Relaxed structures: R3m NiS(10-11) on Fm-3m CoSi2(111)

3 cells of NiS(10-11) on 7 of CoSi2(111), with [11-2-3] along [2-31]; the film is strained by +4.8% and −2.0% in the plane and −1.0% along its normal. The learned potential PET-MAD placed the film on the substrate, for up to three pairs of terminations. DFT then relaxed up to 6 Å on each side of the interface, with the rest of the substrate held and the rest of the film rigid, and the same atoms of each slab alone.

The interface (28 Co, 36 Ni, 36 S and 56 Si atoms), relaxed in r2SCAN+rVV10:
156
Lattice="-1.8766 9.7513 0 -7.5065 -6.5009 0 0 0 35.84" pbc="T T F"
Si -7.512 -4.333 6.872
Si -5.635 -1.082 6.872
Si -1.882 -1.083 6.872
Si -7.512 2.168 6.872
Si -3.759 2.168 6.872
Si -5.635 5.418 6.872
Si -1.882 5.418 6.872
Co -5.634 -3.252 7.489
Co -7.511 -0.002 7.489
Co -3.757 -0.002 7.489
Co -0.004 -0.002 7.489
Co -5.634 3.248 7.489
Co -1.881 3.248 7.489
Co -3.757 6.499 7.489
Si -7.51 -2.167 8.266
Si -3.757 -2.167 8.266
Si -5.634 1.083 8.266
Si -1.881 1.083 8.266
Si -7.51 4.333 8.266
Si -3.757 4.333 8.266
Si -1.881 7.584 8.266
Si -5.633 -3.249 9.79
Si -7.509 0.002 9.79
Si -3.756 0.001 9.79
Si -0.003 0.001 9.79
Si -5.633 3.252 9.79
Si -1.879 3.252 9.79
Si -3.756 6.502 9.79
Co -7.513 -2.167 10.563
Co -3.76 -2.167 10.563
Co -5.637 1.084 10.563
Co -1.883 1.084 10.563
Co -7.513 4.334 10.563
Co -3.76 4.334 10.563
Co -1.883 7.585 10.563
Si -7.51 -4.333 11.33
Si -5.633 -1.083 11.33
Si -1.88 -1.083 11.33
Si -7.51 2.168 11.33
Si -3.757 2.168 11.33
Si -5.633 5.418 11.33
Si -1.88 5.418 11.33
Si -7.513 -2.169 12.859
Si -3.768 -2.165 12.857
Si -5.636 1.064 12.865
Si -1.856 1.092 12.856
Si -7.508 4.327 12.858
Si -3.758 4.354 12.85
Si -1.895 7.585 12.852
Co -1.889 -1.074 13.615
Co -7.522 2.143 13.625
Co -3.744 2.182 13.588
Co -5.643 5.424 13.635
Co -1.885 5.432 13.625
Co -7.478 -4.319 13.672
Co -5.644 -1.107 13.666
Si -5.632 3.252 14.333
Si -7.504 -0.027 14.422
Si -3.776 0.024 14.355
Si -0.012 0.01 14.367
Si -1.877 3.261 14.364
Si -3.778 6.518 14.389
Si -5.602 -3.243 14.473
Si -3.726 2.229 15.835
Si -7.444 -4.29 15.942
Si -1.97 -1.033 15.862
Si -7.496 2.118 15.858
Si -5.6 5.397 15.9
Si -1.916 5.403 15.864
Si -5.62 -1.114 15.97
Co -3.798 0.075 16.643
Co -5.638 3.214 16.596
Co -0.049 0.013 16.666
Co -1.879 3.312 16.665
Co -3.787 6.524 16.704
Co -7.517 -0.049 16.812
Co -5.528 -3.263 16.905
Si -1.919 7.625 17.002
Si -5.67 1.133 17.309
Si -1.809 1.19 17.278
Si -7.516 4.141 17.28
Si -7.54 -2.23 17.414
Si -3.644 -2.036 17.481
Si -3.823 4.302 17.467
S -3.475 0.778 18.722
S -8.684 -0.098 18.754
S -5.024 -4.202 18.85
Ni -4.758 2.598 18.986
Ni -2.744 7.935 19.033
Ni -6.52 -2.828 19.343
Ni -1.387 4.314 19.508
Ni -1.372 0.651 19.575
Ni -3.254 -1.154 19.701
Ni -7.069 3.445 19.652
Ni -4.943 5.002 19.7
Ni -6.851 -0.315 19.8
S -0.508 2.561 20.428
S -9.08 2.76 20.388
S -3.415 3.695 20.447
S -5.258 -1.531 20.54
S -6.111 1.637 20.466
S -4.051 6.895 20.491
S -8.249 -0.982 21.499
S -2.557 0.164 21.518
S -6.309 4.517 21.545
Ni -5.887 -3.598 21.902
Ni -3.994 1.812 21.88
Ni -2.132 7.194 21.882
Ni -8.182 -2.974 22.591
Ni -2.528 -1.877 22.585
Ni -6.216 -1.243 22.603
Ni -0.575 -0.181 22.556
Ni -6.283 2.486 22.584
Ni -4.311 4.16 22.587
S -7.123 -4.74 23.375
S -4.598 -2.521 23.393
S -5.259 0.701 23.374
S -8.354 1.801 23.357
S -2.715 2.894 23.401
S -3.39 6.104 23.404
S -7.5 -1.74 24.363
S -1.87 -0.656 24.363
S -5.623 3.678 24.363
Ni -5.18 -4.423 24.652
Ni -3.304 0.995 24.652
Ni -1.427 6.412 24.652
Ni -7.439 -3.776 25.524
Ni -5.491 -2.092 25.519
Ni -5.562 1.642 25.524
Ni -3.614 3.326 25.519
Ni -3.685 7.059 25.524
Ni -1.738 8.743 25.519
S -4.433 -0.143 26.207
S -7.645 0.867 26.208
S -2.015 1.95 26.208
S -8.186 4.191 26.207
S -2.557 5.275 26.207
S -5.768 6.284 26.208
S -6.838 -2.503 27.375
S -4.962 2.914 27.375
S -3.085 8.331 27.375
Ni -8.296 -0.829 27.701
Ni -2.667 0.255 27.701
Ni -6.42 4.589 27.701
Ni -6.979 -4.612 28.11
Ni -4.734 -2.668 28.109
Ni -5.102 0.806 28.11
Ni -8.487 1.665 28.109
Ni -2.857 2.749 28.109
Ni -3.226 6.223 28.11
S -4.121 -0.812 29.082
S -7.027 0.459 29.081
S -1.397 1.542 29.081
S -7.874 3.522 29.082
S -2.244 4.605 29.082
S -5.15 5.876 29.081

The strained slab of R3m NiS(10-11) alone (36 Ni and 36 S atoms), relaxed in r2SCAN+rVV10:
72
Lattice="-1.8766 9.7513 0 -7.5065 -6.5009 0 0 0 24" pbc="T T F"
S -3.101 0.75 6.797
S -6.853 5.085 6.797
S -1.224 6.167 6.796
Ni -6.303 -3.138 7.473
Ni -4.427 2.279 7.473
Ni -2.549 7.696 7.472
Ni -3.159 -1.06 7.985
Ni -6.936 -0.528 7.996
Ni -1.306 0.556 7.996
Ni -6.912 3.275 7.983
Ni -1.282 4.358 7.984
Ni -5.059 4.889 7.998
S -7.886 -4.037 8.489
S -5.187 -1.695 8.475
S -6.01 1.381 8.489
S -8.94 2.639 8.472
S -3.311 3.721 8.473
S -4.131 6.798 8.49
S -8.205 -0.954 9.736
S -2.575 0.13 9.736
S -6.329 4.463 9.736
Ni -5.892 -3.637 10.014
Ni -4.014 1.781 10.014
Ni -2.139 7.198 10.014
Ni -2.561 -1.866 10.754
Ni -6.239 -1.256 10.758
Ni -0.609 -0.173 10.759
Ni -6.314 2.467 10.754
Ni -0.684 3.551 10.754
Ni -4.362 4.161 10.758
S -7.143 -4.727 11.514
S -4.628 -2.546 11.507
S -5.266 0.69 11.513
S -8.381 1.788 11.507
S -2.751 2.872 11.508
S -3.39 6.108 11.514
S -7.534 -1.733 12.52
S -1.904 -0.65 12.52
S -5.658 3.684 12.52
Ni -5.215 -4.416 12.809
Ni -3.338 1.001 12.809
Ni -1.461 6.419 12.809
Ni -7.473 -3.769 13.681
Ni -5.525 -2.085 13.676
Ni -5.596 1.648 13.681
Ni -3.648 3.332 13.676
Ni -3.72 7.066 13.681
Ni -1.772 8.75 13.676
S -4.467 -0.136 14.364
S -7.679 0.873 14.365
S -2.049 1.957 14.365
S -8.221 4.198 14.364
S -2.591 5.282 14.364
S -5.803 6.291 14.365
S -6.873 -2.497 15.532
S -4.996 2.92 15.532
S -3.119 8.338 15.532
Ni -8.331 -0.822 15.858
Ni -2.701 0.261 15.858
Ni -6.454 4.595 15.858
Ni -7.013 -4.605 16.267
Ni -4.768 -2.662 16.266
Ni -5.137 0.812 16.267
Ni -8.521 1.672 16.266
Ni -2.891 2.756 16.266
Ni -3.26 6.23 16.267
S -4.155 -0.805 17.239
S -7.061 0.466 17.238
S -1.431 1.549 17.238
S -7.908 3.528 17.239
S -2.278 4.612 17.239
S -5.184 5.883 17.238
